Relaxed structures: R-3c AlF3(01-12) on Pbcn CaNb2O6(010)

3 cells of AlF3(01-12) on 1 of CaNb2O6(010), with [01-1-1] along [001]; the film is strained by +4.2% and +4.1% in the plane and +0.2% along its normal. The learned potential PET-MAD placed the film on the substrate, for up to three pairs of terminations. DFT then relaxed up to 6 Å on each side of the interface, with the rest of the substrate held and the rest of the film rigid, and the same atoms of each slab alone.

The interface (36 Al, 14 Ca, 108 F, 28 Nb and 84 O atoms), relaxed in r2SCAN+rVV10:
270
Lattice="5.2063 0 0 0 14.9812 0 0 0 53.76" pbc="T T F"
O 0.32 1.59 6.601
O 2.274 13.392 6.603
O 4.796 6.008 6.847
O 3.007 8.973 6.844
O 2.954 3.638 7.041
O 4.852 11.348 7.04
Nb 1.454 2.492 7.626
Ca 1.3 7.485 7.611
Nb 1.143 12.488 7.631
Ca 3.902 14.978 7.805
Nb 4.035 4.93 8.029
Nb 3.771 10.048 8.025
O 0.427 3.802 8.545
O 2.174 11.177 8.545
O 2.224 1.213 8.639
O 0.377 13.768 8.645
O 2.556 5.975 8.694
O 0.049 9.008 8.688
O 5.184 6.03 9.538
O 2.627 8.95 9.536
O 4.765 1.37 9.667
O 3.041 13.609 9.664
O 3.139 3.835 9.938
O 4.67 11.148 9.938
Nb 1.456 5.067 10.247
Nb 1.146 9.915 10.243
Ca 1.302 -0.001 10.448
Ca 3.904 7.488 10.764
Nb 4.148 2.488 10.921
Nb 3.663 12.495 10.92
O 0.608 3.67 11.278
O 1.998 11.311 11.275
O 2.091 6.205 11.463
O 0.514 8.775 11.459
O 2.679 1.481 11.629
O 5.131 13.501 11.63
O 0.059 1.481 12.406
O 2.544 13.5 12.406
O 4.716 6.162 12.558
O 3.093 8.819 12.558
O 3.25 3.636 12.807
O 4.56 11.345 12.807
Nb 1.562 2.472 13.09
Nb 1.041 12.509 13.09
Ca 1.302 7.491 13.303
Ca 3.905 0 13.597
Nb 4.165 5.018 13.81
Nb 3.644 9.963 13.81
O 0.647 3.854 14.093
O 1.956 11.127 14.093
O 2.113 1.329 14.343
O 0.49 13.652 14.343
O 2.663 6.01 14.495
O 5.147 8.972 14.495
O 0.059 6.01 15.274
O 2.544 8.972 15.274
O 4.716 1.329 15.426
O 3.093 13.652 15.426
O 3.25 3.854 15.676
O 4.56 11.127 15.676
Nb 1.562 5.018 15.959
Nb 1.041 9.963 15.959
Ca 1.302 0 16.172
Ca 3.905 7.491 16.465
Nb 4.165 2.472 16.678
Nb 3.644 12.509 16.678
O 0.647 3.636 16.962
O 1.956 11.345 16.962
O 2.113 6.162 17.211
O 0.49 8.819 17.211
O 2.663 1.481 17.363
O 5.147 13.5 17.363
O 0.059 1.481 18.142
O 2.544 13.5 18.142
O 4.716 6.162 18.294
O 3.093 8.819 18.294
O 3.25 3.636 18.544
O 4.56 11.345 18.544
Nb 1.562 2.472 18.827
Nb 1.041 12.509 18.827
Ca 1.302 7.491 19.04
Ca 3.905 0 19.334
Nb 4.165 5.018 19.547
Nb 3.644 9.963 19.547
O 0.647 3.854 19.83
O 1.956 11.127 19.83
O 2.113 1.329 20.079
O 0.49 13.652 20.079
O 2.663 6.01 20.231
O 5.147 8.972 20.231
O 0.069 6.014 21.014
O 2.555 8.98 20.997
O 4.728 1.269 21.265
O 3.218 3.833 21.335
O 3.185 13.664 21.282
O 4.606 11.182 21.474
Nb 1.555 5.025 21.707
Nb 1.071 10.01 21.691
Ca 1.27 14.825 21.905
Ca 3.942 7.543 22.201
Nb 4.113 2.509 22.402
Nb 3.674 12.497 22.545
O 0.555 3.665 22.724
O 2.048 11.333 22.651
O 2.49 1.468 22.943
O 2.182 6.156 22.924
O 0.529 8.892 22.962
O 5.121 13.539 23.399
O 3.058 3.594 24.02
O 4.74 6.356 24.001
O 2.454 13.45 23.957
O 4.987 1.69 24.096
O 3.22 8.809 24.08
Nb 1.573 2.267 24.466
O 4.574 11.392 24.475
Ca 1.176 7.66 24.821
Nb 1.049 12.572 24.917
Nb 3.756 5.152 24.964
Ca 3.9 14.832 25.123
Nb 3.599 9.992 25.342
O 1.916 0.82 25.373
O 1.885 10.946 25.394
O 2.355 5.954 25.654
O 0.303 13.643 26.244
O 4.922 4.606 26.307
F 2.172 3.066 26.39
O 5.02 9.307 26.378
F 2.719 13.023 26.483
F 2.474 8.406 26.599
F 4.072 0.679 27.299
F 3.665 10.977 27.649
F 1.276 1.153 27.833
F 3.663 6.256 27.882
F 1.03 6.41 27.87
F 1.098 11.294 27.882
Al 4.984 5.033 28.044
Al 0.101 14.633 28.024
Al 2.252 2.611 28.119
Al 5.13 9.856 28.134
Al 2.596 12.377 28.146
Al 2.457 7.54 28.195
F 3.684 3.619 28.332
F 1.035 3.794 28.483
F 4.119 13.331 28.483
F 3.865 8.623 28.607
F 1.258 8.811 28.643
F 1.522 13.737 28.577
F 5.066 0.269 29.751
F 2.477 2.038 29.786
F 4.955 5.344 29.835
F 2.429 6.972 29.889
F 5.01 10.428 29.856
F 2.554 11.885 29.858
F 1.15 3.672 31.279
F 3.753 3.656 31.308
F 1.133 8.664 31.315
F 3.739 8.667 31.329
F 1.158 13.623 31.275
F 3.755 13.639 31.291
Al 5.062 14.877 31.536
Al 2.453 2.419 31.566
Al 5.037 4.923 31.579
Al 2.436 7.411 31.598
Al 5.045 9.914 31.584
Al 2.463 12.38 31.588
F 1.151 1.164 31.796
F 3.752 1.151 31.806
F 3.724 6.148 31.901
F 1.115 6.169 31.865
F 3.755 11.15 31.932
F 1.151 11.156 31.865
F 2.442 2.831 33.317
F 5.075 4.484 33.325
F 2.442 7.825 33.317
F 5.075 9.478 33.325
F 2.442 12.819 33.317
F 5.075 14.472 33.325
F 1.415 1.002 34.778
F 4.024 1.343 34.755
F 1.415 5.996 34.778
F 4.024 6.336 34.755
F 1.415 10.99 34.778
F 4.024 11.33 34.755
Al 5.16 4.92 35.049
Al 5.16 9.913 35.049
Al 5.16 14.907 35.049
Al 2.562 2.42 35.057
Al 2.562 7.414 35.057
Al 2.562 12.408 35.057
F 1.102 3.515 35.343
F 3.711 3.834 35.344
F 1.102 8.509 35.343
F 3.711 8.828 35.344
F 1.102 13.502 35.343
F 3.711 13.822 35.344
F 0.044 0.334 36.781
F 2.678 1.987 36.79
F 0.044 5.328 36.781
F 2.678 6.981 36.79
F 0.044 10.322 36.781
F 2.678 11.975 36.79
F 4.224 3.499 38.243
F 1.627 3.839 38.22
F 4.224 8.493 38.243
F 1.627 8.833 38.22
F 4.224 13.486 38.243
F 1.627 13.827 38.22
Al 2.763 2.423 38.514
Al 0.165 4.917 38.522
Al 2.763 7.417 38.514
Al 0.165 9.911 38.522
Al 2.763 12.41 38.514
Al 0.165 14.905 38.522
F 3.911 1.018 38.807
F 1.314 1.338 38.808
F 3.911 6.012 38.807
F 1.314 6.331 38.808
F 3.911 11.005 38.807
F 1.314 11.325 38.808
F 2.854 2.831 40.246
F 2.854 7.825 40.246
F 2.854 12.819 40.246
F 0.281 4.484 40.254
F 0.281 9.478 40.254
F 0.281 14.472 40.254
F 1.827 1.002 41.708
F 4.436 1.343 41.684
F 1.827 5.996 41.708
F 4.436 6.336 41.684
F 1.827 10.99 41.708
F 4.436 11.33 41.684
Al 2.968 2.423 41.949
Al 2.968 7.417 41.949
Al 2.968 12.41 41.949
Al 0.365 4.92 42.027
Al 0.365 9.914 42.027
Al 0.365 14.907 42.027
F 1.529 3.522 42.279
F 4.121 3.816 42.269
F 1.529 8.516 42.279
F 4.121 8.809 42.269
F 1.529 13.509 42.279
F 4.121 13.803 42.269
F 3.026 1.984 43.661
F 3.026 6.977 43.661
F 3.026 11.971 43.661
F 0.4 0.282 43.809
F 0.4 5.276 43.809
F 0.4 10.27 43.809
Al 3.019 2.426 45.338
F 1.812 3.73 45.29
F 4.29 3.668 45.304
Al 3.019 7.42 45.338
F 1.812 8.724 45.29
F 4.29 8.662 45.304
Al 3.019 12.414 45.338
F 1.812 13.717 45.29
F 4.29 13.655 45.304
Al 0.417 4.956 45.668
Al 0.417 9.949 45.668
Al 0.417 14.943 45.668
F 4.255 1.243 45.809
F 1.72 1.305 45.791
F 4.255 6.237 45.809
F 1.72 6.299 45.791
F 4.255 11.231 45.809
F 1.72 11.293 45.791
F 0.437 4.588 47.292
F 0.437 9.581 47.292
F 0.437 14.575 47.292

The strained slab of R-3c AlF3(01-12) alone (36 Al and 108 F atoms), relaxed in r2SCAN+rVV10:
144
Lattice="5.2063 0 0 0 14.9812 0 0 0 34.56" pbc="T T F"
F 2.725 2.488 6.787
F 2.73 7.475 6.789
F 2.726 12.462 6.794
F 1.409 0.792 8.281
F 4.084 0.819 8.274
F 1.407 5.791 8.284
F 4.08 5.807 8.274
F 1.411 10.776 8.291
F 4.077 10.793 8.285
Al 2.734 2.118 8.41
Al 2.736 7.112 8.411
Al 2.735 12.101 8.417
Al 0.132 4.648 8.731
Al 0.132 9.637 8.736
Al 0.13 14.634 8.731
F 1.355 3.366 8.769
F 4.096 3.384 8.764
F 1.365 8.363 8.777
F 4.083 8.387 8.772
F 1.363 13.36 8.769
F 4.092 13.37 8.77
F 2.736 1.808 10.259
F 2.742 6.802 10.259
F 2.743 11.77 10.262
F 0.124 0.083 10.409
F 0.126 5.082 10.408
F 0.124 10.074 10.409
F 1.48 3.437 11.805
F 4.093 3.363 11.811
F 1.486 8.432 11.806
F 4.087 8.355 11.809
F 4.086 13.349 11.817
F 1.485 13.421 11.805
Al 2.75 2.152 12.044
Al 2.749 7.144 12.045
Al 2.749 12.132 12.045
Al 0.147 4.645 12.125
Al 0.146 9.633 12.123
Al 0.148 14.629 12.124
F 1.419 0.941 12.358
F 4.01 0.866 12.364
F 1.424 5.928 12.357
F 4.007 5.86 12.361
F 4.007 10.846 12.365
F 1.422 10.916 12.358
F 2.746 2.556 13.829
F 0.173 4.21 13.838
F 2.746 7.55 13.829
F 0.173 9.203 13.838
F 2.746 12.544 13.829
F 0.173 14.197 13.838
F 1.719 0.727 15.291
F 4.328 1.068 15.268
F 1.719 5.721 15.291
F 4.328 6.062 15.268
F 1.719 10.715 15.291
F 4.328 11.055 15.268
Al 2.866 2.146 15.57
Al 0.258 4.645 15.562
Al 2.866 7.139 15.57
Al 0.258 9.639 15.562
Al 2.866 12.133 15.57
Al 0.258 14.632 15.562
F 1.406 3.24 15.855
F 4.015 3.56 15.857
F 1.406 8.234 15.855
F 4.015 8.553 15.857
F 1.406 13.228 15.855
F 4.015 13.547 15.857
F 0.349 0.06 17.294
F 2.982 1.713 17.303
F 0.349 5.053 17.294
F 2.982 6.707 17.303
F 0.349 10.047 17.294
F 2.982 11.7 17.303
F 1.931 3.565 18.733
F 1.931 8.558 18.733
F 1.931 13.552 18.733
F 4.529 3.224 18.756
F 4.529 8.218 18.756
F 4.529 13.212 18.756
Al 3.067 2.148 19.026
Al 0.469 4.642 19.035
Al 3.067 7.142 19.026
Al 0.469 9.636 19.035
Al 3.067 12.136 19.026
Al 0.469 14.63 19.035
F 4.215 0.743 19.32
F 1.618 1.063 19.321
F 4.215 5.737 19.32
F 1.618 6.057 19.321
F 4.215 10.731 19.32
F 1.618 11.05 19.321
F 3.158 2.556 20.759
F 0.585 4.21 20.767
F 3.158 7.55 20.759
F 0.585 9.203 20.767
F 3.158 12.544 20.759
F 0.585 14.197 20.767
F 2.131 0.727 22.221
F 4.74 1.068 22.197
F 2.131 5.721 22.221
F 4.74 6.062 22.197
F 2.131 10.715 22.221
F 4.74 11.055 22.197
Al 3.272 2.148 22.462
Al 0.669 4.645 22.54
Al 3.272 7.142 22.462
Al 0.669 9.639 22.54
Al 3.272 12.136 22.462
Al 0.669 14.633 22.54
F 1.833 3.247 22.792
F 4.425 3.541 22.782
F 1.833 8.241 22.792
F 4.425 8.535 22.782
F 1.833 13.235 22.792
F 4.425 13.528 22.782
F 3.33 1.709 24.174
F 3.33 6.703 24.174
F 3.33 11.697 24.174
F 0.704 0.007 24.322
F 0.704 5.001 24.322
F 0.704 9.995 24.322
F 4.595 3.393 25.817
F 2.116 3.455 25.803
F 2.116 8.449 25.803
F 4.595 8.387 25.817
F 2.116 13.443 25.803
F 4.595 13.381 25.817
Al 3.323 2.152 25.851
Al 3.323 7.145 25.851
Al 3.323 12.139 25.851
Al 0.721 4.681 26.181
Al 0.721 9.675 26.181
Al 0.721 14.668 26.181
F 2.024 1.03 26.304
F 4.559 0.969 26.322
F 2.024 6.024 26.304
F 4.559 5.962 26.322
F 2.024 11.018 26.304
F 4.559 10.956 26.322
F 0.741 4.313 27.805
F 0.741 9.307 27.805
F 0.741 14.3 27.805
